Relaxed structures: Pnma NaMgF3(001) on P-3m1 CaMg2Bi2(01-11)

2 cells of NaMgF3(001) on 2 of CaMg2Bi2(01-11), with [1-10] along [1-213]; the film is strained by +4.0% and −3.9% in the plane and −0.2% along its normal. The learned potential PET-MAD placed the film on the substrate, for up to three pairs of terminations. DFT then relaxed up to 6 Å on each side of the interface, with the rest of the substrate held and the rest of the film rigid, and the same atoms of each slab alone.

The interface (28 Bi, 14 Ca, 84 F, 56 Mg and 28 Na atoms), relaxed in r2SCAN+rVV10:
210
Lattice="-2.367 8.6799 0 -9.4682 0 0 0 0 57.6" pbc="T T F"
Bi -7.1 5.555 6.899
Bi -2.366 5.555 6.899
Mg -9.467 5.758 8.495
Mg -4.733 5.758 8.495
Mg -7.1 7.734 8.685
Mg -2.366 7.734 8.685
Ca -7.098 3.083 8.902
Ca -2.364 3.083 8.902
Bi -7.099 0.003 10.034
Bi -2.365 0.003 10.034
Bi -9.468 3.921 10.832
Bi -4.734 3.921 10.832
Mg -9.466 6.594 12.105
Mg -4.731 6.594 12.105
Ca -9.465 0.971 12.272
Ca -4.731 0.971 12.272
Mg -7.101 4.152 12.446
Mg -2.367 4.152 12.446
Bi -7.101 6.763 13.845
Bi -2.367 6.763 13.845
Bi -7.101 1.986 14.386
Bi -2.367 1.986 14.386
Mg -7.101 4.597 15.785
Mg -2.367 4.597 15.785
Ca -9.468 7.746 15.922
Ca -4.734 7.746 15.922
Mg -9.468 2.216 16.059
Mg -4.734 2.216 16.059
Bi -9.468 4.827 17.458
Bi -4.734 4.827 17.458
Bi -9.468 0.049 17.999
Bi -4.734 0.049 17.999
Mg -9.468 2.66 19.398
Mg -4.734 2.66 19.398
Ca -7.101 5.809 19.536
Ca -2.367 5.809 19.536
Mg -7.101 0.279 19.673
Mg -2.367 0.279 19.673
Bi -7.101 2.89 21.072
Bi -2.367 2.89 21.072
Bi -9.468 6.793 21.613
Bi -4.734 6.793 21.613
Mg -7.101 0.724 23.012
Mg -2.367 0.724 23.012
Ca -9.468 3.873 23.149
Ca -4.734 3.873 23.149
Mg -7.101 7.022 23.287
Mg -2.367 7.022 23.287
Bi -9.468 0.954 24.686
Bi -4.734 0.954 24.686
Bi -7.101 4.856 25.227
Bi -2.367 4.856 25.227
Mg -7.048 7.487 26.64
Ca -7.116 1.928 26.708
Ca -2.396 1.907 26.688
Mg -2.418 7.496 26.671
Mg -9.474 5.07 26.887
Mg -4.713 5.126 26.995
Bi -9.455 7.776 28.191
Bi -4.757 7.801 28.348
Bi -9.729 2.885 28.887
Bi -4.523 2.893 28.999
Mg -7.139 3.574 29.796
Mg -9.719 5.583 30.039
Mg -4.814 5.719 30.301
Ca -7.233 8.577 30.538
Ca -8.695 0.431 30.681
Mg -2.731 3.426 31.31
Bi -7.422 5.543 31.659
Bi -2.369 6.311 31.686
F -6.695 0.561 31.861
F -3.819 0.008 32.511
F -1.706 2.253 32.5
F -4.024 3.478 32.89
F -8.777 1.339 33.161
Mg -7.07 0.63 33.807
F -4.96 6.015 33.839
Mg -6.434 7.212 33.816
Na -3.539 1.625 33.911
Mg -9.929 2.734 33.907
Na -9.598 5.949 33.894
Na -6.218 4.07 33.98
Mg -3.375 4.97 34.027
Na -3.212 8.249 33.995
F -8.154 7.995 34.295
F -1.737 4.029 34.543
F -6.17 2.002 34.863
F -8.562 3.659 34.958
F -5.258 8.266 35.042
F -2.781 6.411 35.21
F -1.03 1.545 35.365
F -10.503 8.592 35.364
F -6.964 5.988 35.494
F -4.441 4.18 35.563
F -3.629 1.83 36.112
F -9.588 6.119 36.087
Na -4.843 6.249 36.425
Na -8.354 1.858 36.529
Mg -2.297 0.58 36.633
Mg -5.247 2.708 36.6
Mg -8.204 4.878 36.565
Mg -11.159 7.1 36.627
Na -8.064 7.867 36.588
Na -2.215 3.627 36.694
F -6.849 3.631 37.098
F -3.278 8.071 37.162
F -6.012 1.19 37.614
F -9.539 3.822 37.623
F -2.39 5.59 37.734
F -6.002 8.214 37.673
F -1.839 1.72 38.171
F -4.242 3.391 38.198
F -7.754 6.003 38.174
F -10.109 7.766 38.152
F -8.612 1.511 38.705
F -5.062 5.851 38.705
Mg -7.016 0.576 39.246
Na -3.961 1.397 39.171
Mg -9.975 2.745 39.246
Mg -3.466 4.916 39.246
Na -9.878 5.737 39.171
Mg -6.424 7.085 39.246
Na -6.523 4.095 39.322
Na -2.972 8.435 39.322
F -1.872 3.978 39.787
F -7.789 8.318 39.787
F -6.274 2.09 40.304
F -8.633 3.794 40.298
F -2.723 6.43 40.304
F -5.083 8.134 40.298
F -0.94 1.624 40.825
F -4.499 4.26 40.817
F -6.858 5.964 40.825
F -10.416 8.6 40.817
F -3.646 1.809 41.335
F -9.563 6.149 41.335
Na -8.301 1.925 41.8
Na -4.751 6.265 41.8
Mg -2.282 0.576 41.877
Mg -5.241 2.746 41.876
Mg -8.2 4.916 41.877
Mg -11.158 7.086 41.876
Na -2.186 3.567 41.951
Na -8.103 7.907 41.951
F -6.837 3.681 42.418
F -3.286 8.021 42.418
F -5.981 1.231 42.937
F -9.543 3.866 42.928
F -2.43 5.571 42.937
F -5.992 8.206 42.928
F -4.206 3.401 43.446
F -10.124 7.741 43.446
F -1.849 1.697 43.454
F -7.766 6.037 43.454
F -8.612 1.511 43.964
F -5.062 5.851 43.964
Na -3.961 1.397 44.43
Na -9.878 5.737 44.43
Mg -7.016 0.576 44.506
Mg -9.975 2.745 44.506
Mg -3.466 4.916 44.506
Mg -6.424 7.085 44.506
Na -6.523 4.095 44.582
Na -2.972 8.435 44.582
F -1.872 3.978 45.046
F -7.789 8.318 45.046
F -6.274 2.09 45.564
F -8.633 3.794 45.558
F -2.723 6.43 45.564
F -5.083 8.134 45.558
F -0.957 1.596 46.09
F -4.519 4.248 46.077
F -6.875 5.936 46.09
F -10.437 8.588 46.077
F -3.646 1.81 46.645
F -9.563 6.15 46.645
Na -8.344 1.886 47.087
Na -4.793 6.226 47.087
Mg -2.297 0.553 47.171
Mg -5.254 2.741 47.173
Na -2.205 3.524 47.173
Mg -8.215 4.893 47.171
Mg -11.171 7.081 47.173
Na -8.123 7.864 47.173
F -6.88 3.628 47.746
F -3.33 7.968 47.746
F -6.026 1.173 48.118
F -9.555 3.718 48.076
F -2.476 5.513 48.118
F -6.004 8.058 48.076
F -4.269 3.536 48.738
F -10.186 7.876 48.738
F -1.776 1.661 48.775
F -7.694 6.001 48.775
Mg -6.912 0.684 49.752
Mg -10.006 2.928 49.763
Mg -3.362 5.024 49.752
Mg -6.456 7.268 49.763
F -8.731 1.442 49.863
F -5.18 5.782 49.863
Na -6.784 4.023 49.971
Na -3.233 8.363 49.971
Na -3.798 1.824 50.195
Na -9.716 6.164 50.195
F -2.229 3.611 50.462
F -8.146 7.951 50.462
F -6.011 2.085 50.663
F -8.904 4.165 50.684
F -2.461 6.425 50.663
F -5.353 8.505 50.684

The strained slab of Pnma NaMgF3(001) alone (84 F, 28 Mg and 28 Na atoms), relaxed in r2SCAN+rVV10:
140
Lattice="-2.367 8.6799 0 -9.4682 0 0 0 0 30.72" pbc="T T F"
F -1.613 1.362 6.562
F -4.51 3.444 6.581
F -7.532 5.708 6.559
F -10.426 7.789 6.576
F -8.283 1.918 6.764
F -4.732 6.252 6.768
Na -6.73 3.703 7.023
Na -3.177 8.039 7.026
Na -3.736 1.504 7.253
Na -9.654 5.848 7.25
F -1.777 4.084 7.366
F -7.699 8.42 7.39
Mg -7.147 0.508 7.47
Mg -9.97 2.598 7.464
Mg -3.593 4.844 7.468
Mg -6.418 6.936 7.467
F -6.243 1.999 8.489
F -8.727 3.854 8.463
F -2.686 6.335 8.488
F -5.175 8.191 8.463
F -8.016 0.015 9.117
F -4.451 4.35 9.121
F -0.946 1.804 9.16
F -6.856 6.135 9.159
F -3.624 1.885 9.484
F -9.534 6.234 9.481
Mg -2.286 0.625 10.059
Na -8.293 1.999 10.056
Mg -5.248 2.781 10.05
Mg -8.205 4.967 10.059
Na -4.737 6.336 10.056
Mg -11.164 7.121 10.05
Na -8.081 7.972 10.147
Na -2.175 3.625 10.161
F -6.856 3.71 10.592
F -3.304 8.05 10.59
F -9.549 3.922 11.142
F -5.996 8.261 11.142
F -5.983 1.272 11.153
F -2.431 5.613 11.153
F -1.872 1.723 11.684
F -4.223 3.424 11.66
F -7.79 6.063 11.684
F -10.142 7.765 11.66
F -8.63 1.542 12.188
F -5.079 5.881 12.188
Mg -7.034 0.607 12.729
Na -3.978 1.427 12.654
Mg -9.992 2.776 12.729
Mg -3.483 4.947 12.729
Na -9.896 5.767 12.654
Mg -6.442 7.116 12.729
Na -6.54 4.125 12.805
Na -2.99 8.465 12.805
F -1.889 4.009 13.27
F -7.806 8.349 13.27
F -6.291 2.12 13.788
F -8.65 3.825 13.781
F -2.74 6.46 13.788
F -5.1 8.165 13.781
F -0.958 1.655 14.308
F -4.516 4.291 14.3
F -6.875 5.995 14.308
F -10.434 8.631 14.3
F -3.663 1.839 14.818
F -9.581 6.179 14.818
Na -8.319 1.955 15.283
Na -4.768 6.295 15.283
Mg -2.299 0.606 15.36
Mg -5.258 2.777 15.359
Na -2.203 3.597 15.434
Mg -8.217 4.946 15.36
Mg -11.176 7.117 15.359
Na -8.121 7.937 15.434
F -6.854 3.712 15.901
F -3.304 8.052 15.901
F -5.998 1.262 16.42
F -9.56 3.897 16.411
F -2.447 5.602 16.42
F -6.01 8.236 16.411
F -1.866 1.727 16.937
F -4.223 3.431 16.929
F -7.783 6.067 16.937
F -10.141 7.771 16.929
F -8.63 1.542 17.447
F -5.079 5.881 17.447
Na -3.978 1.427 17.913
Na -9.896 5.767 17.913
Mg -7.034 0.607 17.989
Mg -9.992 2.776 17.989
Mg -3.483 4.947 17.989
Mg -6.442 7.116 17.989
Na -6.54 4.125 18.064
Na -2.99 8.465 18.064
F -1.889 4.009 18.529
F -7.806 8.349 18.529
F -6.291 2.12 19.047
F -8.65 3.825 19.041
F -2.74 6.46 19.047
F -5.1 8.165 19.041
F -0.975 1.627 19.573
F -4.537 4.279 19.56
F -6.892 5.967 19.573
F -10.454 8.619 19.56
F -3.663 1.841 20.128
F -9.581 6.18 20.128
Na -8.361 1.917 20.571
Na -4.811 6.257 20.571
Mg -2.315 0.584 20.654
Mg -5.271 2.771 20.656
Na -2.222 3.554 20.656
Mg -8.232 4.924 20.654
Mg -11.188 7.111 20.656
Na -8.14 7.894 20.656
F -6.897 3.659 21.229
F -3.347 7.999 21.229
F -6.043 1.203 21.601
F -9.572 3.748 21.559
F -2.493 5.543 21.601
F -6.022 8.088 21.559
F -4.286 3.567 22.221
F -10.203 7.906 22.221
F -1.793 1.692 22.258
F -7.711 6.032 22.258
Mg -6.929 0.715 23.235
Mg -10.024 2.959 23.246
Mg -3.379 5.055 23.235
Mg -6.473 7.299 23.246
F -8.748 1.472 23.346
F -5.197 5.812 23.346
Na -6.801 4.053 23.454
Na -3.251 8.393 23.454
Na -3.816 1.854 23.678
Na -9.733 6.194 23.678
F -2.246 3.642 23.945
F -8.164 7.982 23.945
F -6.029 2.115 24.146
F -2.478 6.455 24.146
F -8.921 4.195 24.168
F -5.37 8.535 24.168
